Relaxed surfaces of CaFeScO4 (P21/m)

Miller indices refer to the conventional cell with roughly a = 9.3 Å, b = 3.1 Å, c = 10.9 Å, beta = 90.2°. A slab's termination, or an adsorbate's site, needn't be the most stable one. Unless it was free, the lattice is the bulk crystal's, which may come from another functional.

A (001) slab (8 Ca, 8 Fe, 32 O and 8 Sc atoms), relaxed in r2SCAN+U:
56
Lattice="6.1675 0 0 0 9.3333 0 0 0 25.458" pbc="T T F"
Ca 2.317 6.796 7.194
O 0.753 5.315 7.573
O 3.874 5.306 7.588
O 0.803 8.539 7.813
O 3.838 8.541 7.811
Sc 5.405 0.412 8.357
Sc 2.32 0.419 8.472
Fe 0.795 3.865 8.639
O 0.758 1.924 8.681
O 3.883 1.926 8.704
Fe 3.841 3.868 8.671
Ca 5.396 6.61 8.711
O 5.416 4.248 9.73
O 2.304 4.138 9.788
O 5.408 9.116 10.252
O 2.316 9.253 10.365
O 3.913 6.415 10.944
O 0.742 6.423 10.991
Ca 5.403 2.186 11.076
Ca 2.315 2.22 11.184
Fe 2.328 5.268 11.439
Sc 3.861 8.433 11.499
Sc 0.779 8.451 11.495
Fe 5.417 5.187 11.555
O 3.889 3.776 11.898
O 0.746 3.776 11.97
O 0.761 1.027 12.478
O 3.876 1.018 12.473
O 2.336 8.097 12.929
O 5.388 8.106 12.934
O 2.351 5.348 13.436
O 5.375 5.348 13.509
Sc 2.318 0.673 13.911
Sc 5.404 0.691 13.907
Fe 3.847 3.937 13.852
Fe 0.769 3.857 13.967
Ca 0.782 6.904 14.223
Ca 3.861 6.939 14.33
O 2.355 2.701 14.416
O 5.352 2.71 14.462
O 0.781 9.205 15.041
O 3.857 0.009 15.154
O 0.793 4.987 15.618
O 3.848 4.877 15.677
Ca 3.868 2.515 16.695
Fe 5.423 5.256 16.736
O 2.339 7.2 16.725
O 5.382 7.198 16.703
Fe 2.302 5.259 16.767
Sc 0.777 8.705 16.934
Sc 3.859 8.712 17.049
O 2.293 0.585 17.593
O 5.427 0.583 17.596
O 2.344 3.809 17.833
O 5.39 3.818 17.818
Ca 0.779 2.329 18.213

A (100) slab (8 Ca, 8 Fe, 32 O and 8 Sc atoms), relaxed in r2SCAN+U with the first 31 atoms held:
56
Lattice="3.0837 0 0 0 10.9165 0 0 0 33.5686" pbc="T T F"
Ca 2.313 9.287 11.966
Ca 0.771 3.814 12.081
O 2.313 1.874 12.401
O 2.313 5.177 13.254
Sc 0.771 6.621 13.621
O 0.771 10.088 13.639
Sc 0.771 1.233 13.732
O 2.313 7.83 14.178
O 0.771 3.086 14.63
Sc 2.313 9.684 15.076
O 2.313 0.828 15.169
Sc 2.313 4.295 15.186
O 0.771 5.74 15.554
O 0.771 9.042 16.407
Ca 2.313 7.102 16.727
Ca 0.771 1.629 16.842
O 2.313 3.571 17.206
O 2.313 0.17 17.957
O 0.771 6.167 18.32
Fe 0.771 9.679 18.342
Fe 0.771 4.152 18.469
O 2.313 8.465 18.857
O 0.771 2.271 19.283
Fe 2.313 6.584 19.67
Fe 2.313 1.058 19.797
O 2.313 4.569 19.819
O 0.771 10.567 20.183
O 0.771 7.165 20.933
Ca 2.313 9.107 21.298
Ca 0.771 3.634 21.412
O 2.313 1.694 21.733
Ca 0.771 1.97 7.798
O 2.313 3.601 7.977
O 2.313 0.325 8.467
O 0.771 6.366 8.992
Fe 0.771 4.462 9.093
Fe 0.771 9.908 9.138
O 2.313 8.788 9.504
O 0.771 2.397 10.026
Fe 2.313 6.813 10.167
Fe 2.313 1.286 10.533
O 2.313 4.756 10.48
O 0.771 10.78 10.865
O 0.771 7.423 11.579
O 2.313 5.028 22.618
Sc 0.771 6.495 22.889
O 0.771 9.847 22.95
Sc 0.771 1.037 23.166
O 2.313 7.575 23.532
O 0.771 3.018 23.863
O 2.313 0.624 24.422
Sc 2.313 4.113 24.405
Sc 2.313 9.578 24.441
O 0.771 5.478 25.128
O 0.771 8.709 25.642
Ca 2.313 7.076 25.807

A (10-1) slab (8 Ca, 8 Fe, 32 O and 8 Sc atoms), relaxed in r2SCAN+U:
56
Lattice="3.0837 0 0 0 14.4989 0 0 0 29.725" pbc="T T F"
O 2.313 3.054 7.751
O 2.313 6.552 8.026
Sc 0.771 1.699 8.177
Ca 0.771 4.819 8.318
O 2.313 0.358 8.697
Fe 2.313 7.798 9.262
O 2.313 9.75 9.557
O 0.771 2.127 10.135
Fe 0.771 10.896 10.143
O 2.313 4.791 10.307
Ca 0.771 14.214 10.373
O 0.771 7.533 10.515
O 2.313 12.25 10.507
Sc 2.313 2.817 11.189
Sc 0.771 5.557 11.517
O 0.771 10.478 12.015
Ca 2.313 8.645 12.063
O 2.313 0.977 12.303
O 0.771 3.695 12.438
Fe 2.313 11.909 12.613
O 2.313 6.176 12.734
O 0.771 13.095 12.938
Fe 0.771 0.606 13.559
O 0.771 8.208 13.771
Ca 2.313 3.889 14.203
O 2.313 11.089 14.466
Sc 2.313 6.948 14.609
O 0.771 2.208 14.831
O 2.313 0.003 14.894
Sc 0.771 9.763 15.116
O 0.771 5.621 15.259
Ca 0.771 12.821 15.522
O 2.313 8.503 15.954
Fe 2.313 1.606 16.166
O 2.313 3.615 16.787
O 0.771 10.534 16.991
Fe 0.771 4.801 17.112
O 2.313 13.015 17.287
O 0.771 1.234 17.422
O 2.313 6.232 17.71
Ca 0.771 8.066 17.661
Sc 2.313 11.154 18.208
Sc 0.771 13.893 18.536
O 0.771 4.46 19.218
O 2.313 9.177 19.21
Ca 2.313 2.497 19.352
O 0.771 11.919 19.418
O 2.313 0.084 19.59
Fe 2.313 5.814 19.582
O 0.771 6.96 20.168
Fe 0.771 8.912 20.463
O 0.771 1.853 21.028
Ca 2.313 11.891 21.407
Sc 2.313 0.512 21.548
O 0.771 10.158 21.699
O 0.771 13.656 21.974

A (201) slab (12 Ca, 12 Fe, 48 O and 12 Sc atoms, net moment 0.3 μB), relaxed in r2SCAN+U with the first 38 atoms held:
84
Lattice="3.0837 0 0 0 23.578 0 0 0 28.7314" pbc="T T F"
O 2.313 11.089 11.83
Ca 0.771 2.583 12.133
O 2.313 19.561 12.194
Sc 0.771 5.771 12.437
O 2.313 7.101 12.47
Sc 2.313 9.159 12.561
O 2.313 14.414 12.616
O 0.771 17.238 12.611
O 0.771 22.016 12.58
O 2.313 4.299 12.671
Ca 0.771 12.486 13.05
O 2.313 0.929 13.195
Fe 0.771 15.447 13.546
Fe 2.313 18.156 13.686
O 0.771 9.097 14.037
Ca 2.313 21.117 14.182
O 0.771 5.726 14.561
O 2.313 16.365 14.62
O 0.771 19.189 14.616
Sc 0.771 0.866 14.671
O 2.313 11.587 14.651
O 0.771 2.924 14.762
Sc 2.313 4.254 14.794
O 0.771 14.042 15.037
Ca 2.313 7.442 15.099
O 0.771 22.514 15.401
Fe 0.771 10.447 15.562
Fe 2.313 13.131 15.99
O 2.313 1.064 16.151
O 2.313 9.536 16.515
Ca 0.771 16.136 16.454
Sc 0.771 19.324 16.758
O 2.313 20.654 16.79
O 2.313 4.389 16.937
O 0.771 7.213 16.932
O 0.771 11.991 16.901
Sc 2.313 22.712 16.881
O 2.313 17.852 16.991
O 0.765 20.535 7.671
O 2.312 14.506 8.033
O 2.311 17.375 7.967
Ca 0.771 12.805 8.108
Sc 0.769 16.111 8.156
O 2.28 0.728 8.426
O 0.701 3.661 8.394
Sc 2.307 19.55 8.416
Ca 0.752 22.562 8.718
O 2.314 11.22 8.905
Fe 0.721 1.783 9.172
Fe 2.238 4.322 9.343
O 0.768 18.986 9.875
Ca 2.343 7.409 10.119
O 0.77 15.832 10.142
O 0.814 5.781 10.159
O 2.303 21.439 10.161
Sc 0.775 10.942 10.325
O 2.28 2.692 10.373
O 0.771 13.1 10.385
Sc 2.313 14.415 10.594
O 0.752 0.4 10.756
O 0.785 8.954 10.907
Ca 2.311 17.602 10.854
Fe 0.77 20.467 11.237
Fe 2.299 23.184 11.712
O 2.313 14.602 17.321
Ca 0.771 2.501 17.37
Fe 0.771 5.472 18.07
Fe 2.313 8.101 18.092
O 0.771 22.459 18.278
Ca 2.313 10.921 18.533
O 0.771 9.262 18.812
Sc 0.771 14.117 18.83
O 2.313 1.42 18.865
O 2.313 6.339 18.92
Sc 2.313 17.629 19.016
O 0.771 16.301 19.132
O 0.771 19.146 19.059
O 0.771 3.862 19.32
Ca 2.313 21.072 19.361
O 2.313 13.081 19.489
Fe 0.771 0.311 20.027
Fe 2.313 2.877 20.157
O 2.313 22.857 20.609
O 0.771 2.022 21.037

A (201) slab (12 Ca, 12 Fe, 48 O and 12 Sc atoms, net moment 0.2 μB), relaxed in r2SCAN+U with the first 38 atoms held:
84
Lattice="3.0837 0 0 0 23.578 0 0 0 28.7314" pbc="T T F"
O 2.313 11.089 11.83
Ca 0.771 2.583 12.133
O 2.313 19.561 12.194
Sc 0.771 5.771 12.437
O 2.313 7.101 12.47
Sc 2.313 9.159 12.561
O 2.313 14.414 12.616
O 0.771 17.238 12.611
O 0.771 22.016 12.58
O 2.313 4.299 12.671
Ca 0.771 12.486 13.05
O 2.313 0.929 13.195
Fe 0.771 15.447 13.546
Fe 2.313 18.156 13.686
O 0.771 9.097 14.037
Ca 2.313 21.117 14.182
O 0.771 5.726 14.561
O 2.313 16.365 14.62
O 0.771 19.189 14.616
Sc 0.771 0.866 14.671
O 2.313 11.587 14.651
O 0.771 2.924 14.762
Sc 2.313 4.254 14.794
O 0.771 14.042 15.037
Ca 2.313 7.442 15.099
O 0.771 22.514 15.401
Fe 0.771 10.447 15.562
Fe 2.313 13.131 15.99
O 2.313 1.064 16.151
O 2.313 9.536 16.515
Ca 0.771 16.136 16.454
Sc 0.771 19.324 16.758
O 2.313 20.654 16.79
O 2.313 4.389 16.937
O 0.771 7.213 16.932
O 0.771 11.991 16.901
Sc 2.313 22.712 16.881
O 2.313 17.852 16.991
O 0.772 20.53 7.672
O 2.313 14.509 8.021
O 2.313 17.376 7.964
Ca 0.771 12.808 8.11
Sc 0.771 16.109 8.154
O 2.317 0.728 8.426
O 0.782 3.662 8.391
Sc 2.314 19.541 8.413
Ca 0.773 22.557 8.723
O 2.313 11.22 8.904
Fe 0.779 1.779 9.171
Fe 2.326 4.321 9.344
O 0.771 18.987 9.875
Ca 2.308 7.411 10.12
O 0.771 15.831 10.14
O 0.765 5.776 10.154
O 2.314 21.449 10.168
Sc 0.771 10.944 10.325
O 2.319 2.699 10.372
O 0.771 13.099 10.384
Sc 2.313 14.416 10.602
O 0.774 0.406 10.755
O 0.769 8.952 10.905
Ca 2.313 17.599 10.859
Fe 0.771 20.464 11.24
Fe 2.315 23.18 11.71
O 2.313 14.603 17.325
Ca 0.771 2.509 17.365
Fe 0.771 5.481 18.069
Fe 2.313 8.105 18.095
O 0.771 22.463 18.28
Ca 2.313 10.926 18.531
O 0.771 9.264 18.813
Sc 0.771 14.118 18.83
O 2.313 1.425 18.865
O 2.313 6.345 18.923
Sc 2.313 17.629 19.016
O 0.771 16.304 19.135
O 0.771 19.15 19.06
O 0.771 3.864 19.325
Ca 2.313 21.071 19.36
O 2.313 13.081 19.49
Fe 0.771 0.312 20.02
Fe 2.313 2.881 20.155
O 2.313 22.861 20.607
O 0.771 2.028 21.034
